Relaxed surfaces of IrNi2 (Immm)

Miller indices refer to the conventional cell with roughly a = 2.5 Å, b = 7.7 Å, c = 3.6 Å. A slab's termination, or an adsorbate's site, needn't be the most stable one. Unless it was free, the lattice is the bulk crystal's, which may come from another functional.

A (101) slab (4 Ir and 8 Ni atoms, net moment 10.3 μB), relaxed in r2SCAN:
12
Lattice="4.4202 0 0 -2.1698 3.851 0 0 0 20.6638" pbc="T T F"
Ir 0.006 0.01 7.202
Ni 2.253 1.315 7.201
Ni 0.04 2.608 7.201
Ni 2.964 0.036 9.29
Ir 0.772 1.322 9.256
Ni -1.424 2.6 9.29
Ni 1.509 0.054 11.374
Ni -0.693 1.341 11.374
Ir 1.531 2.619 11.408
Ir 0.047 0.08 13.462
Ni 2.263 1.333 13.462
Ni 0.05 2.626 13.462

A (101) slab with H2O added as an adsorbate (2 H, 12 Ir, 24 Ni and 1 O atoms, net moment 30.8 μB), relaxed in r2SCAN with the first 18 atoms held:
39
Lattice="-6.59 3.851 0 -0.0806 -7.7019 0 0 0 20.6638" pbc="T T F"
Ni -2.248 -6.387 5.951
Ni -4.461 -5.094 5.951
Ir -6.665 -3.841 5.952
Ir -2.245 -3.841 5.952
Ni -4.418 -2.536 5.951
Ni -6.631 -1.243 5.951
Ni -2.21 -1.243 5.951
Ir -4.414 0.01 5.952
Ni -6.588 1.315 5.951
Ni -1.504 -5.102 8.04
Ni -3.706 -3.815 8.04
Ir -5.898 -2.529 8.006
Ir -1.478 -2.529 8.006
Ni -3.674 -1.251 8.04
Ni -5.876 0.036 8.04
Ni -1.456 0.036 8.04
Ir -3.648 1.322 8.006
Ni -5.844 2.6 8.04
Ni -0.791 -6.359 10.147
Ni -5.164 -3.798 10.116
Ni -0.743 -3.801 10.118
Ni -2.95 -2.515 10.119
Ni -2.908 0.063 10.135
Ni -5.114 1.344 10.117
Ir -2.97 -5.095 10.173
Ir -5.14 -1.24 10.152
Ir -0.728 -1.233 10.154
Ni -4.463 -5.075 12.203
Ir -6.608 -3.776 12.199
Ir -2.202 -3.744 12.2
Ni -4.407 -2.51 12.212
Ni -6.613 -1.214 12.202
Ni -2.205 -1.216 12.197
Ir -4.395 0.08 12.199
Ni -6.583 1.341 12.215
Ni -2.237 -6.349 12.4
O -2.182 1.257 14.529
H -2.912 0.645 14.701
H -1.38 0.745 14.706

A (101) slab with NH3 added as an adsorbate (3 H, 12 Ir, 1 N and 24 Ni atoms, net moment 29.9 μB), relaxed in r2SCAN with the first 18 atoms held:
40
Lattice="-6.59 3.851 0 -0.0806 -7.7019 0 0 0 20.6638" pbc="T T F"
Ni -2.248 -6.387 5.951
Ni -4.461 -5.094 5.951
Ir -6.665 -3.841 5.952
Ir -2.245 -3.841 5.952
Ni -4.418 -2.536 5.951
Ni -6.631 -1.243 5.951
Ni -2.21 -1.243 5.951
Ir -4.414 0.01 5.952
Ni -6.588 1.315 5.951
Ni -1.504 -5.102 8.04
Ni -3.706 -3.815 8.04
Ir -5.898 -2.529 8.006
Ir -1.478 -2.529 8.006
Ni -3.674 -1.251 8.04
Ni -5.876 0.036 8.04
Ni -1.456 0.036 8.04
Ir -3.648 1.322 8.006
Ni -5.844 2.6 8.04
Ni -0.77 -6.374 10.137
Ni -5.175 -3.8 10.137
Ni -0.746 -3.796 10.117
Ni -2.941 -2.513 10.117
Ni -2.91 0.052 10.12
Ni -5.116 1.341 10.12
Ir -2.971 -5.085 10.152
Ir -5.146 -1.242 10.155
Ir -0.714 -1.222 10.174
Ni -2.258 -6.366 12.195
Ni -4.438 -5.092 12.195
Ir -2.208 -3.778 12.217
Ni -4.396 -2.512 12.204
Ni -6.621 -1.212 12.203
Ni -2.221 -1.242 12.198
Ir -4.377 0.074 12.212
Ni -6.582 1.307 12.198
Ir -6.626 -3.774 12.283
N -6.58 -3.696 14.457
H -0.426 -6.694 14.788
H -5.623 -3.729 14.79
H -0.417 -0.643 14.822

A (101) slab with NH3 added as an adsorbate (3 H, 12 Ir, 1 N and 24 Ni atoms, net moment 30.6 μB), relaxed in r2SCAN with the first 18 atoms held:
40
Lattice="-6.59 3.851 0 -0.0806 -7.7019 0 0 0 20.6638" pbc="T T F"
Ni -2.248 -6.387 5.951
Ni -4.461 -5.094 5.951
Ir -6.665 -3.841 5.952
Ir -2.245 -3.841 5.952
Ni -4.418 -2.536 5.951
Ni -6.631 -1.243 5.951
Ni -2.21 -1.243 5.951
Ir -4.414 0.01 5.952
Ni -6.588 1.315 5.951
Ni -1.504 -5.102 8.04
Ni -3.706 -3.815 8.04
Ir -5.898 -2.529 8.006
Ir -1.478 -2.529 8.006
Ni -3.674 -1.251 8.04
Ni -5.876 0.036 8.04
Ni -1.456 0.036 8.04
Ir -3.648 1.322 8.006
Ni -5.844 2.6 8.04
Ni -0.77 -6.364 10.118
Ni -5.149 -3.812 10.15
Ni -0.74 -3.805 10.115
Ni -2.945 -2.513 10.113
Ni -2.908 0.055 10.117
Ni -5.105 1.351 10.139
Ir -2.982 -5.088 10.174
Ir -5.144 -1.235 10.152
Ir -0.716 -1.238 10.153
Ni -2.22 -6.385 12.193
Ir -6.63 -3.765 12.202
Ir -2.173 -3.755 12.197
Ni -4.393 -2.508 12.193
Ni -6.61 -1.224 12.213
Ni -2.187 -1.229 12.218
Ir -4.36 0.059 12.2
Ni -6.566 1.328 12.191
Ni -4.43 -5.075 12.443
N -4.422 -5.116 14.47
H -3.573 -5.558 14.808
H -4.456 -4.166 14.825
H -5.142 2.076 14.827
